Relaxed structures: P63/mmc LiO(0001) on Pnma BaCO3(001)

4 cells of LiO(0001) on 1 of BaCO3(001), with [01-10] along [010]; the film is strained by +1.1% and −0.9% in the plane and +0.1% along its normal. The learned potential PET-MAD placed the film on the substrate, for up to three pairs of terminations. DFT then relaxed up to 6 Å on each side of the interface, with the rest of the substrate held and the rest of the film rigid, and the same atoms of each slab alone.

The interface (10 Ba, 10 C, 40 Li and 70 O atoms), relaxed in r2SCAN+rVV10:
130
Lattice="5.3228 0 0 0 6.2714 0 0 0 53.76" pbc="T T F"
O 3.989 0.773 6.844
Ba 1.331 1.686 6.943
O 2.867 3.624 7.71
O 5.113 3.614 7.715
C 3.991 0.594 8.105
C 3.989 3.666 8.333
O 2.879 0.542 8.771
O 5.107 0.532 8.765
O 3.988 3.779 9.629
Ba 1.329 4.746 9.744
Ba 3.993 1.553 11.211
O 1.33 2.549 11.365
O 0.21 5.743 12.11
O 2.452 5.743 12.11
C 1.331 2.607 12.652
C 1.331 5.742 12.758
O 0.21 2.607 13.3
O 2.452 2.607 13.3
O 1.331 5.693 14.052
Ba 3.992 4.678 14.187
Ba 1.331 1.594 15.683
O 3.992 0.578 15.818
O 2.871 3.664 16.569
O 5.113 3.664 16.569
C 3.992 0.529 17.111
C 3.992 3.665 17.218
O 2.871 0.528 17.76
O 5.113 0.528 17.76
O 3.992 3.714 18.511
Ba 1.331 4.729 18.646
Ba 3.992 1.542 20.142
O 1.331 2.558 20.277
O 0.21 5.743 21.029
O 2.452 5.743 21.029
C 1.331 2.607 21.571
C 1.331 5.742 21.677
O 0.21 2.607 22.219
O 2.452 2.607 22.219
O 1.33 5.707 22.964
Ba 3.992 4.702 23.083
Ba 1.329 1.583 24.637
O 3.986 0.576 24.851
O 2.873 3.681 25.408
O 5.114 3.684 25.407
C 3.994 3.732 26.037
C 3.987 0.554 26.14
O 2.881 0.554 26.801
O 5.1 0.556 26.794
O 3.995 3.896 27.31
Ba 1.329 4.772 27.589
Li 4.035 0.473 28.612
Li 3.998 3.399 29.009
O 0.397 0.262 29.676
O 3.164 1.876 29.7
O 3.121 4.998 29.661
O 0.402 3.467 29.756
Li 2.179 0.345 30.334
Li 4.997 1.835 30.461
Li 2.161 3.392 30.468
Li 4.899 5.037 30.498
O 0.45 0.281 31.208
O 3.154 1.872 31.22
O 3.089 5.009 31.181
O 0.432 3.445 31.273
Li 3.989 0.314 32.325
Li 4.007 3.426 32.349
Li 1.348 5.023 32.331
Li 1.36 1.851 32.373
O 2.24 0.304 33.472
O 4.904 1.869 33.474
O 2.242 3.435 33.472
O 4.901 5.007 33.472
Li 0.457 0.302 34.232
Li 3.118 1.87 34.232
Li 0.457 3.438 34.232
Li 3.118 5.005 34.232
O 2.24 0.3 35.001
O 4.901 1.868 35.001
O 2.24 3.436 35.001
O 4.901 5.004 35.001
Li 4.005 0.302 36.124
Li 1.344 1.87 36.124
Li 4.005 3.438 36.124
Li 1.344 5.006 36.124
O 0.449 0.301 37.246
O 3.11 1.869 37.246
O 0.449 3.437 37.246
O 3.11 5.005 37.246
Li 2.232 0.302 38.015
Li 4.893 1.87 38.015
Li 2.232 3.438 38.015
Li 4.893 5.005 38.015
O 0.45 0.304 38.786
O 3.111 1.872 38.786
O 0.45 3.44 38.786
O 3.111 5.007 38.786
Li 4.006 0.302 39.908
Li 1.345 1.87 39.908
Li 4.006 3.438 39.908
Li 1.345 5.005 39.908
O 2.239 0.302 41.031
O 4.9 1.87 41.031
O 2.239 3.438 41.031
O 4.9 5.006 41.031
Li 0.457 0.302 41.801
Li 3.118 1.87 41.801
Li 0.457 3.438 41.801
Li 3.118 5.005 41.801
O 2.24 0.3 42.57
O 4.901 1.868 42.57
O 2.24 3.436 42.57
O 4.901 5.004 42.57
Li 4.016 0.302 43.676
Li 1.331 1.868 43.689
Li 4.016 3.438 43.676
Li 1.331 5.004 43.689
O 3.092 1.869 44.709
O 3.092 5.005 44.709
O 0.479 0.3 44.861
O 0.479 3.436 44.861
Li 2.331 0.302 45.496
Li 2.331 3.437 45.496
Li 4.783 1.868 45.688
Li 4.783 5.004 45.688
O 3.036 1.869 46.236
O 3.036 5.005 46.236
O 0.494 0.3 46.388
O 0.494 3.436 46.388
Li 1.359 1.868 46.965
Li 1.359 5.004 46.965

The strained slab of P63/mmc LiO(0001) alone (40 Li and 40 O atoms), relaxed in r2SCAN+rVV10:
80
Lattice="5.3228 0 0 0 6.2714 0 0 0 32" pbc="T T F"
Li 4.011 0.312 7.019
Li 4.011 3.447 7.019
O 3.139 1.879 7.586
O 3.139 5.015 7.586
O 0.361 0.311 7.765
O 0.361 3.447 7.765
Li 2.109 0.312 8.311
Li 2.109 3.447 8.31
Li 4.992 1.879 8.516
Li 4.992 5.015 8.516
O 3.137 1.879 9.112
O 3.137 5.015 9.112
O 0.436 0.312 9.288
O 0.436 3.447 9.288
Li 3.994 0.311 10.319
Li 1.357 1.88 10.343
Li 3.994 3.447 10.319
Li 1.357 5.016 10.343
O 2.239 0.312 11.449
O 2.239 3.447 11.449
O 4.897 1.88 11.453
O 4.897 5.015 11.453
Li 0.453 0.312 12.211
Li 3.114 1.88 12.211
Li 0.453 3.448 12.211
Li 3.114 5.016 12.211
O 2.235 0.31 12.98
O 4.897 1.878 12.98
O 2.235 3.446 12.98
O 4.897 5.014 12.98
Li 4.001 0.312 14.103
Li 1.339 1.88 14.103
Li 4.001 3.448 14.103
Li 1.339 5.016 14.103
O 0.445 0.311 15.225
O 3.106 1.879 15.225
O 0.445 3.447 15.225
O 3.106 5.015 15.225
Li 2.227 0.312 15.994
Li 4.889 1.88 15.994
Li 2.227 3.448 15.994
Li 4.889 5.016 15.994
O 0.445 0.314 16.765
O 3.107 1.882 16.765
O 0.445 3.45 16.765
O 3.107 5.018 16.765
Li 4.002 0.312 17.887
Li 1.341 1.88 17.887
Li 4.002 3.448 17.887
Li 1.341 5.016 17.887
O 2.235 0.313 19.009
O 4.896 1.88 19.009
O 2.235 3.448 19.009
O 4.896 5.016 19.009
Li 0.453 0.312 19.78
Li 3.114 1.88 19.78
Li 0.453 3.448 19.78
Li 3.114 5.016 19.78
O 2.235 0.31 20.549
O 4.897 1.878 20.549
O 2.235 3.446 20.549
O 4.897 5.014 20.549
Li 4.012 0.312 21.654
Li 1.327 1.878 21.667
Li 4.012 3.448 21.654
Li 1.327 5.014 21.667
O 3.088 1.879 22.688
O 3.088 5.015 22.688
O 0.475 0.31 22.84
O 0.475 3.446 22.84
Li 2.327 0.312 23.474
Li 2.327 3.447 23.474
Li 4.779 1.878 23.666
Li 4.779 5.014 23.666
O 3.032 1.879 24.215
O 3.032 5.015 24.215
O 0.49 0.31 24.367
O 0.49 3.446 24.367
Li 1.355 1.878 24.943
Li 1.355 5.014 24.943
